Relaxed structures: Au(111) on HfO2(100) (polar orthorhombic hafnia structure)

The metal film is strained to fit the substrate, and the learned potential PET-MAD placed it. DFT then relaxed the substrate's upper half and the film's two nearest planes, with the rest of the film rigid.

The substrate's slab alone (24 Hf and 48 O atoms), relaxed in r2SCAN+rVV10:
72
Lattice="0 5.0449 0 -15.0538 0 0 0 0 30.4203" pbc="T T F"
O -15.025 1.264 5.5
O -10.007 1.264 5.5
O -4.989 1.264 5.5
O -12.582 3.974 5.725
O -7.564 3.974 5.725
O -2.546 3.974 5.725
Hf -13.848 2.541 6.446
Hf -8.83 2.541 6.446
Hf -3.812 2.541 6.446
Hf -11.243 0.1 6.627
Hf -6.225 0.1 6.627
Hf -1.207 0.1 6.627
O -12.309 1.667 7.285
O -7.291 1.667 7.285
O -2.273 1.667 7.285
O -14.933 3.818 7.59
O -9.915 3.818 7.59
O -4.897 3.818 7.59
O -14.923 1.307 8.073
O -9.905 1.307 8.073
O -4.887 1.307 8.073
O -12.265 4.288 8.456
O -7.247 4.288 8.456
O -2.229 4.288 8.456
Hf -11.24 2.564 9.026
Hf -6.222 2.564 9.026
Hf -1.204 2.564 9.026
Hf -13.9 0.035 9.335
Hf -8.882 0.035 9.335
Hf -3.864 0.035 9.335
O -12.907 1.829 9.875
O -7.889 1.829 9.875
O -2.871 1.829 9.875
O -10.24 3.781 10.414
O -5.222 3.781 10.414
O -0.204 3.781 10.414
O -10.24 1.259 10.576
O -5.222 1.259 10.576
O -0.204 1.259 10.576
O -12.891 4.322 11.085
O -7.873 4.322 11.085
O -2.855 4.322 11.085
Hf -13.898 2.553 11.652
Hf -8.88 2.553 11.652
Hf -3.862 2.553 11.652
Hf -11.242 0.032 11.956
Hf -6.224 0.032 11.956
Hf -1.206 0.032 11.956
O -12.271 1.749 12.531
O -7.253 1.749 12.531
O -2.235 1.749 12.531
O -14.921 3.827 12.91
O -9.903 3.827 12.91
O -4.885 3.827 12.91
O -14.935 1.291 13.398
O -9.917 1.291 13.398
O -4.899 1.291 13.398
O -12.313 4.177 13.69
O -7.295 4.177 13.69
O -2.277 4.177 13.69
Hf -11.244 2.615 14.357
Hf -6.226 2.615 14.357
Hf -1.208 2.615 14.357
Hf -13.848 0.012 14.536
Hf -8.83 0.012 14.536
Hf -3.812 0.012 14.536
O -12.579 1.442 15.259
O -7.561 1.442 15.259
O -2.543 1.442 15.259
O -15.026 3.782 15.482
O -10.009 3.782 15.482
O -4.991 3.782 15.482

The strained film alone (40 Au atoms), relaxed in r2SCAN+rVV10:
40
Lattice="0 5.0449 0 -15.0538 0 0 0 0 30.4203" pbc="T T F"
Au -14.176 0.928 17.881
Au -11.165 0.928 17.881
Au -8.154 0.928 17.881
Au -5.143 0.928 17.881
Au -2.133 0.928 17.881
Au -12.67 3.45 17.881
Au -9.659 3.45 17.881
Au -6.649 3.45 17.881
Au -3.638 3.45 17.881
Au -0.627 3.45 17.881
Au -12.67 0.122 20.194
Au -9.659 0.122 20.194
Au -6.649 0.122 20.194
Au -3.638 0.122 20.194
Au -0.627 0.122 20.194
Au -14.176 2.645 20.194
Au -11.165 2.645 20.194
Au -8.154 2.645 20.194
Au -5.143 2.645 20.194
Au -2.133 2.645 20.194
Au -12.667 1.832 22.479
Au -9.656 1.832 22.479
Au -6.646 1.832 22.479
Au -3.635 1.832 22.479
Au -0.624 1.832 22.479
Au -14.173 4.355 22.479
Au -11.162 4.355 22.479
Au -8.151 4.355 22.479
Au -5.14 4.355 22.479
Au -2.13 4.355 22.479
Au -14.173 0.991 24.847
Au -11.162 0.991 24.847
Au -8.151 0.991 24.847
Au -5.14 0.991 24.847
Au -2.13 0.991 24.847
Au -12.667 3.514 24.847
Au -9.656 3.514 24.847
Au -6.646 3.514 24.847
Au -3.635 3.514 24.847
Au -0.624 3.514 24.847
